Relaxed structures: Pm-3m PaIr3(111) on R-3m PtCoO2(0001)

1 cell of PaIr3(111) on 4 of PtCoO2(0001), with [01-1] along [1-210]; the film is strained by −1.7% and −1.7% in the plane and +1.7% along its normal. The learned potential PET-MAD placed the film on the substrate, for up to three pairs of terminations. DFT then relaxed up to 6 Å on each side of the interface, with the rest of the substrate held and the rest of the film rigid, and the same atoms of each slab alone.

The interface (8 Co, 15 Ir, 16 O, 5 Pa and 8 Pt atoms), relaxed in r2SCAN+rVV10:
52
Lattice="5.6307 0 0 -2.8154 4.8763 0 0 0 35.84" pbc="T T F"
O 1.41 0.813 7.047
O 4.225 0.813 7.047
O 0.002 3.251 7.047
O 2.818 3.251 7.047
Co 0.002 1.625 7.917
Co 2.817 1.625 7.917
Co -1.406 4.063 7.917
Co 1.409 4.063 7.917
O -1.406 2.436 8.914
O 1.409 2.436 8.914
O -2.814 4.874 8.914
O 0.002 4.874 8.914
Pt 1.407 2.437 10.884
Pt 4.223 2.437 10.884
Pt 0 4.875 10.884
Pt 2.815 4.875 10.884
O 1.406 2.438 12.887
O 4.221 2.439 12.888
O -0.003 4.876 12.888
O 2.815 4.875 12.888
Co 4.221 0.813 13.849
Co 1.405 0.815 13.857
Co -0.001 3.25 13.857
Co 2.811 3.25 13.857
O -0.011 1.621 14.814
O 2.823 1.62 14.816
O -1.41 4.064 14.828
O 1.405 4.074 14.814
Pt 0.034 1.646 16.946
Pt 2.775 1.649 16.942
Pt 1.406 4.024 16.946
Pt -1.419 4.069 16.877
Ir 1.41 0.814 19.224
Pa 4.224 0.812 19.232
Ir 2.817 3.25 19.224
Ir 0.001 3.251 19.232
Ir -1.405 2.438 21.587
Pa 1.41 2.438 21.556
Ir -2.81 4.874 21.583
Ir 0.003 4.875 21.587
Ir 0.007 1.623 23.932
Ir 2.825 1.622 23.929
Pa -1.401 4.061 23.931
Ir 1.415 4.062 23.932
Ir 1.416 0.823 26.287
Ir 0.021 3.24 26.285
Ir 2.813 3.238 26.284
Pa 4.234 0.806 26.39
Ir -1.395 2.443 28.659
Ir -2.805 4.857 28.651
Ir 0.007 4.865 28.657
Pa 1.424 2.423 28.764

The strained slab of Pm-3m PaIr3(111) alone (15 Ir and 5 Pa atoms), relaxed in r2SCAN+rVV10:
20
Lattice="5.6307 0 0 -2.8154 4.8763 0 0 0 23.04" pbc="T T F"
Pa 4.212 0.826 6.675
Ir 1.395 0.853 6.886
Ir 0.005 3.255 6.886
Ir 2.78 3.253 6.886
Pa 1.405 2.447 9.139
Ir 2.82 0.013 9.181
Ir 5.622 0.013 9.177
Ir 4.221 2.439 9.181
Ir 0 1.633 11.518
Ir 2.818 1.633 11.515
Pa -1.408 4.072 11.518
Ir 1.408 4.073 11.518
Ir 1.409 0.833 13.873
Ir 0.014 3.25 13.871
Ir 2.806 3.248 13.87
Pa 4.227 0.816 13.976
Ir 2.815 0 16.243
Ir -1.402 2.454 16.245
Ir 2.819 4.867 16.237
Pa 1.417 2.434 16.35
